Relaxed structures: NaHSe

In NaHSe, every Na atom was replaced by Li, K or Cs. Each began in the structure of NaHSe, and the atoms and the lattice relaxed within its symmetry.

NaHSe (Ama2), relaxed in PBEsol (Quantum ESPRESSO):
{"group": "Ama2", "cell": {"a": 7.647, "b": 6.439, "c": 6.037}, "sites": [["H", "4b", 0.25, 0.0875, 0.4341], ["Na", "4a", 0, 0, 0.9933], ["Se", "4b", 0.25, 0.2425, 0.2516]]}

NaHSe (Ama2), relaxed in r2SCAN (VASP):
{"group": "Ama2", "cell": {"a": 7.524, "b": 6.57, "c": 6.06}, "sites": [["H", "4b", 0.25, 0.0938, 0.4342], ["Na", "4a", 0, 0, 0.9926], ["Se", "4b", 0.25, 0.2419, 0.2522]]}

LiHSe (Ama2), relaxed in PBEsol (Quantum ESPRESSO):
{"group": "Ama2", "cell": {"a": 6.378, "b": 5.902, "c": 5.629}, "sites": [["H", "4b", 0.25, 0.0733, 0.4467], ["Li", "4a", 0, 0, 0.9849], ["Se", "4b", 0.25, 0.2391, 0.2474]]}

LiHSe (Ama2), relaxed in LDA (GPAW):
{"group": "Ama2", "cell": {"a": 6.299, "b": 5.904, "c": 5.358}, "sites": [["H", "4b", 0.25, 0.0838, 0.4614], ["Li", "4a", 0, 0, 0.9767], ["Se", "4b", 0.25, 0.238, 0.2409]]}

LiHSe (Ama2), relaxed in r2SCAN (VASP):
{"group": "Ama2", "cell": {"a": 6.35, "b": 5.958, "c": 5.771}, "sites": [["H", "4b", 0.25, 0.0726, 0.4387], ["Li", "4a", 0, 0, 0.9889], ["Se", "4b", 0.25, 0.2393, 0.2514]]}

CsHSe (Ama2), relaxed in LDA (GPAW):
{"group": "Ama2", "cell": {"a": 9.281, "b": 9.131, "c": 4.07}, "sites": [["Cs", "4a", 0, 0, 0.885], ["H", "4b", 0.25, 0.2524, 0.0438], ["Se", "4b", 0.25, 0.1998, 0.3922]]}

CsHSe (Ama2), relaxed in r2SCAN (VASP):
{"group": "Ama2", "cell": {"a": 9.537, "b": 9.379, "c": 4.524}, "sites": [["Cs", "4a", 0, 0, 0.8746], ["H", "4b", 0.25, 0.2469, 0.0706], ["Se", "4b", 0.25, 0.192, 0.3759]]}
